Relaxed crystal structures

MnMoSeO6 (P21212), relaxed in r2SCAN+U+rVV10:
{"group": "P2_12_12", "cell": {"a": 4.992, "b": 5.187, "c": 8.812}, "sites": [["Mn", "2a", 0, 0, 0.0285], ["Mo", "2b", 0, 0.5, 0.676], ["Se", "2b", 0, 0.5, 0.2378], ["O", "4c", 0.1701, 0.2899, 0.5631], ["O", "4c", 0.2043, 0.6638, 0.115], ["O", "4c", 0.2495, 0.1891, 0.2105]]}

MnCrTeO6 (P21212), relaxed in r2SCAN+U+rVV10:
{"group": "P2_12_12", "cell": {"a": 4.906, "b": 5.249, "c": 8.894}, "sites": [["Mn", "2a", 0, 0, 0.0325], ["Cr", "2b", 0, 0.5, 0.6822], ["Te", "2b", 0, 0.5, 0.2551], ["O", "4c", 0.1537, 0.3029, 0.5758], ["O", "4c", 0.2144, 0.6678, 0.1105], ["O", "4c", 0.2564, 0.1698, 0.2178]]}

MnCrSeO6 (P21212), relaxed in r2SCAN+U+rVV10:
{"group": "P2_12_12", "cell": {"a": 4.809, "b": 5.186, "c": 8.851}, "sites": [["Mn", "2a", 0, 0, 0.0382], ["Cr", "2b", 0, 0.5, 0.6789], ["Se", "2b", 0, 0.5, 0.2379], ["O", "4c", 0.1605, 0.3027, 0.5744], ["O", "4c", 0.2077, 0.6571, 0.1127], ["O", "4c", 0.256, 0.1743, 0.2157]]}

MnCrSeO6 (P21), relaxed in r2SCAN+U+rVV10:
{"group": "P2_1", "cell": {"a": 4.893, "b": 5.315, "c": 8.734, "beta": 89.36}, "sites": [["Mn", "2a", 0.7369, 0, 0.0381], ["Cr", "2a", 0.7495, 0.5292, 0.6731], ["Se", "2a", 0.7842, 0.4806, 0.2365], ["O", "2a", 0.9101, 0.3379, 0.5663], ["O", "2a", 0.5883, 0.7233, 0.5706], ["O", "2a", 0.9612, 0.6649, 0.1102], ["O", "2a", 0.5544, 0.3562, 0.1125], ["O", "2a", 0.9981, 0.2035, 0.2135], ["O", "2a", 0.4674, 0.8716, 0.2152]]}
